Relaxed structures: P63/mmc Ti3SiC2(0001) on Pm-3m SrTiO3(100)

9 cells of Ti3SiC2(0001) on 5 of SrTiO3(100), with [1-100] along [011]; the film is strained by +3.9% and +0.0% in the plane and −1.4% along its normal. The learned potential PET-MAD placed the film on the substrate, for up to three pairs of terminations. DFT then relaxed up to 6 Å on each side of the interface, with the rest of the substrate held and the rest of the film rigid, and the same atoms of each slab alone.

The interface (36 C, 75 O, 18 Si, 25 Sr and 79 Ti atoms), relaxed in r2SCAN+rVV10:
233
Lattice="3.902 3.902 0 -11.7059 7.804 0 0 0 50.4" pbc="T T F"
O -1.954 1.948 7.59
O 1.948 1.948 7.59
O -5.856 5.85 7.59
O -1.954 5.85 7.59
O -5.856 9.752 7.59
Sr -3.898 3.904 7.798
Sr 0.004 3.904 7.798
Sr -11.702 7.806 7.798
Sr -7.8 7.806 7.798
Sr -3.898 7.806 7.798
O -0.001 1.949 9.536
Ti -1.95 1.952 9.49
Ti 1.952 1.952 9.49
O -1.952 3.9 9.535
O 1.95 3.9 9.535
O -7.805 5.851 9.536
Ti -5.852 5.854 9.49
O -3.903 5.851 9.536
Ti -1.95 5.854 9.49
O -0.001 5.851 9.536
O -9.756 7.802 9.535
O -5.854 7.802 9.535
O -1.952 7.802 9.535
O -7.805 9.753 9.536
Ti -5.852 9.756 9.49
Sr 0.002 0.001 11.544
O -1.952 1.949 11.501
O 1.95 1.949 11.501
Sr -3.9 3.903 11.544
Sr 0.002 3.903 11.544
O -5.854 5.851 11.501
O -1.952 5.851 11.501
Sr -7.802 7.805 11.544
Sr -3.9 7.805 11.544
O -5.854 9.753 11.501
Ti -1.951 1.951 13.436
O 0 1.951 13.436
Ti 1.951 1.951 13.436
O -5.853 3.902 13.436
O -1.951 3.902 13.436
O 1.951 3.902 13.436
O -7.804 5.853 13.436
Ti -5.853 5.853 13.436
O -3.902 5.853 13.436
Ti -1.951 5.853 13.436
O 0 5.853 13.436
O -9.755 7.804 13.436
O -5.853 7.804 13.436
O -7.804 9.755 13.436
Ti -5.853 9.755 13.436
Sr 0 0 15.387
O -1.951 1.951 15.387
O 1.951 1.951 15.387
Sr -3.902 3.902 15.387
Sr 0 3.902 15.387
O -5.853 5.853 15.387
O -1.951 5.853 15.387
Sr -7.804 7.804 15.387
Sr -3.902 7.804 15.387
O -5.853 9.755 15.387
Ti -1.951 1.951 17.338
O 0 1.951 17.338
Ti 1.951 1.951 17.338
O -5.853 3.902 17.338
O -1.951 3.902 17.338
O 1.951 3.902 17.338
O -7.804 5.853 17.338
Ti -5.853 5.853 17.338
O -3.902 5.853 17.338
Ti -1.951 5.853 17.338
O 0 5.853 17.338
O -9.755 7.804 17.338
O -5.853 7.804 17.338
O -7.804 9.755 17.338
Ti -5.853 9.755 17.338
Sr 0 0 19.29
O -1.951 1.951 19.29
O 1.951 1.951 19.29
Sr -3.902 3.902 19.29
Sr 0 3.902 19.29
O -5.853 5.853 19.29
O -1.951 5.853 19.29
Sr -7.804 7.804 19.29
Sr -3.902 7.804 19.29
O -5.853 9.755 19.29
Ti -1.955 1.964 21.196
O -1.952 3.901 21.242
Ti -1.96 5.85 21.213
Ti -5.864 5.861 21.212
Ti -9.752 9.755 21.216
Ti -5.854 9.756 21.208
O -0.006 1.967 21.301
O 1.969 3.909 21.297
O -3.9 5.849 21.296
O -7.805 5.857 21.268
O 0.013 5.853 21.265
O -9.767 7.8 21.263
O -5.846 7.801 21.271
O -1.952 7.8 21.268
O -7.805 9.745 21.272
Sr -3.97 3.917 23.086
Sr 0.019 3.927 23.098
Sr -11.678 7.785 23.107
Sr -7.81 7.813 23.121
Sr -3.917 7.836 23.114
O -5.874 5.83 23.237
O -1.897 5.822 23.218
O -9.739 9.71 23.232
O -5.846 9.735 23.234
O -1.99 2.011 23.286
Ti -1.742 1.983 25.131
Ti -5.891 5.893 25.143
Ti -2.098 5.854 25.123
Ti -9.701 9.783 25.133
Ti -5.871 9.779 25.142
O -5.495 3.738 25.322
O -1.472 4.016 25.281
O 1.685 3.969 25.339
O -3.939 6.011 25.288
O -9.37 7.736 25.327
O -6.144 7.827 25.349
O -7.825 10.106 25.305
O 0.103 1.649 25.373
O -7.724 5.458 25.407
O -3.284 2.405 26.169
Ti -1.963 3.829 27.32
Ti -0.964 6.886 27.349
Ti 0.304 1.701 27.419
Ti 1.105 4.723 27.386
Ti -7.144 5.131 27.422
Ti -4.041 6.002 27.392
Ti -9.259 7.391 27.38
Ti -6.192 8.161 27.398
Ti -8.3 10.344 27.376
C -1.468 2.102 28.411
C 1.609 2.964 28.416
C -3.627 4.288 28.424
C -0.598 5.136 28.427
C -5.805 6.419 28.422
C -2.767 7.306 28.41
C -10.973 7.768 28.413
C -7.931 8.627 28.406
C -4.934 9.495 28.435
Ti -3.181 2.538 29.734
Ti -0.159 3.422 29.71
Ti 2.876 4.279 29.714
Ti -5.359 4.705 29.72
Ti -2.309 5.576 29.714
Ti -7.517 6.882 29.726
Ti -4.486 7.743 29.734
Ti -9.674 9.068 29.74
Ti -6.636 9.921 29.737
C 0.289 1.685 30.979
C -1.883 3.85 30.978
C 1.152 4.715 30.983
C -7.082 5.145 30.986
C -4.047 6.017 30.982
C -1.013 6.882 30.978
C -9.247 7.324 30.978
C -6.214 8.186 30.983
C -8.379 10.358 30.978
Ti -1.447 2.114 32.067
Ti 1.588 2.982 32.067
Ti -3.614 4.282 32.067
Ti -0.579 5.149 32.067
Ti -5.782 6.45 32.067
Ti -2.747 7.317 32.067
Ti -10.985 7.751 32.067
Ti -7.95 8.618 32.067
Ti -4.915 9.485 32.067
Si -3.2 2.529 34.063
Si -0.165 3.396 34.063
Si 2.87 4.263 34.063
Si -5.368 4.696 34.063
Si -2.333 5.564 34.063
Si -7.535 6.864 34.063
Si -4.5 7.731 34.063
Si -9.703 9.032 34.063
Si -6.668 9.899 34.063
Ti -1.444 2.116 36.059
Ti 1.591 2.983 36.059
Ti -3.612 4.284 36.059
Ti -0.577 5.151 36.059
Ti -5.779 6.452 36.059
Ti -2.744 7.319 36.059
Ti -10.982 7.752 36.059
Ti -7.947 8.62 36.059
Ti -4.912 9.487 36.059
C 0.292 1.684 37.148
C -1.876 3.852 37.148
C 1.159 4.719 37.148
C -7.078 5.152 37.148
C -4.043 6.019 37.148
C -1.008 6.887 37.148
C -9.246 7.32 37.148
C -6.211 8.187 37.148
C -8.379 10.355 37.148
Ti -3.178 2.552 38.422
Ti -0.143 3.419 38.422
Ti 2.892 4.286 38.422
Ti -5.346 4.72 38.422
Ti -2.311 5.587 38.422
Ti -7.513 6.888 38.422
Ti -4.478 7.755 38.422
Ti -9.681 9.056 38.422
Ti -6.646 9.923 38.422
C -1.443 2.116 39.689
C 1.592 2.984 39.689
C -3.611 4.284 39.689
C -0.576 5.151 39.689
C -5.779 6.452 39.689
C -2.744 7.319 39.689
C -10.981 7.752 39.689
C -7.947 8.62 39.689
C -4.912 9.487 39.689
Ti 0.292 1.685 40.781
Ti -1.876 3.853 40.781
Ti 1.159 4.72 40.781
Ti -7.079 5.153 40.781
Ti -4.044 6.021 40.781
Ti -1.009 6.888 40.781
Ti -9.246 7.321 40.781
Ti -6.212 8.188 40.781
Ti -8.379 10.356 40.781
Si -3.169 2.563 42.911
Si -0.134 3.43 42.911
Si 2.901 4.298 42.911
Si -5.337 4.731 42.911
Si -2.302 5.598 42.911
Si -7.504 6.899 42.911
Si -4.47 7.766 42.911
Si -9.672 9.067 42.911
Si -6.637 9.934 42.911

The strained slab of P63/mmc Ti3SiC2(0001) alone (36 C, 18 Si and 54 Ti atoms), relaxed in r2SCAN+rVV10:
108
Lattice="3.902 3.902 0 -11.7059 7.804 0 0 0 28.8" pbc="T T F"
Ti 0.32 1.546 6.628
Ti -1.848 3.714 6.628
Ti 1.187 4.581 6.628
Ti -7.05 5.015 6.628
Ti -4.016 5.882 6.628
Ti -0.981 6.749 6.628
Ti -9.218 7.183 6.628
Ti -6.183 8.05 6.628
Ti -8.351 10.218 6.628
C -1.421 1.974 7.621
C 1.614 2.841 7.621
C -3.588 4.141 7.621
C -0.553 5.009 7.621
C -5.756 6.309 7.621
C -2.721 7.176 7.621
C -10.959 7.61 7.621
C -7.924 8.477 7.621
C -4.889 9.344 7.621
Ti -3.151 2.411 8.953
Ti -0.116 3.278 8.953
Ti 2.919 4.145 8.953
Ti -5.319 4.579 8.953
Ti -2.284 5.446 8.953
Ti -7.487 6.747 8.953
Ti -4.452 7.614 8.953
Ti -9.655 8.914 8.953
Ti -6.62 9.781 8.953
C 0.319 1.546 10.207
C -1.849 3.714 10.207
C 1.186 4.581 10.207
C -7.051 5.014 10.207
C -4.016 5.881 10.207
C -0.982 6.749 10.207
C -9.219 7.182 10.207
C -6.184 8.049 10.207
C -8.352 10.217 10.207
Ti -1.417 1.978 11.289
Ti 1.618 2.845 11.289
Ti -3.585 4.146 11.289
Ti -0.55 5.013 11.289
Ti -5.753 6.314 11.289
Ti -2.718 7.181 11.289
Ti -10.955 7.614 11.289
Ti -7.92 8.482 11.289
Ti -4.885 9.349 11.289
Si -3.17 2.393 13.286
Si -0.135 3.26 13.286
Si 2.9 4.127 13.286
Si -5.338 4.56 13.286
Si -2.303 5.427 13.286
Si -7.506 6.728 13.286
Si -4.471 7.595 13.286
Si -9.674 8.896 13.286
Si -6.639 9.763 13.286
Ti -1.414 1.98 15.282
Ti 1.621 2.847 15.282
Ti -3.582 4.148 15.282
Ti -0.547 5.015 15.282
Ti -5.75 6.316 15.282
Ti -2.715 7.183 15.282
Ti -10.952 7.616 15.282
Ti -7.917 8.483 15.282
Ti -4.883 9.35 15.282
C 0.322 1.548 16.371
C -1.846 3.716 16.371
C 1.189 4.583 16.371
C -7.049 5.016 16.371
C -4.014 5.883 16.371
C -0.979 6.75 16.371
C -9.216 7.184 16.371
C -6.181 8.051 16.371
C -8.349 10.219 16.371
Ti -3.148 2.416 17.645
Ti -0.113 3.283 17.645
Ti 2.922 4.15 17.645
Ti -5.316 4.584 17.645
Ti -2.281 5.451 17.645
Ti -7.484 6.752 17.645
Ti -4.449 7.619 17.645
Ti -9.652 8.919 17.645
Ti -6.617 9.786 17.645
C -1.414 1.98 18.912
C 1.621 2.847 18.912
C -3.581 4.148 18.912
C -0.547 5.015 18.912
C -5.749 6.316 18.912
C -2.714 7.183 18.912
C -10.952 7.616 18.912
C -7.917 8.483 18.912
C -4.882 9.351 18.912
Ti 0.321 1.549 20.004
Ti -1.846 3.717 20.004
Ti 1.188 4.584 20.004
Ti -7.049 5.017 20.004
Ti -4.014 5.884 20.004
Ti -0.979 6.751 20.004
Ti -9.217 7.185 20.004
Ti -6.182 8.052 20.004
Ti -8.35 10.22 20.004
Si -3.139 2.427 22.134
Si -0.104 3.294 22.134
Si 2.93 4.161 22.134
Si -5.307 4.595 22.134
Si -2.272 5.462 22.134
Si -7.475 6.763 22.134
Si -4.44 7.63 22.134
Si -9.643 8.93 22.134
Si -6.608 9.797 22.134
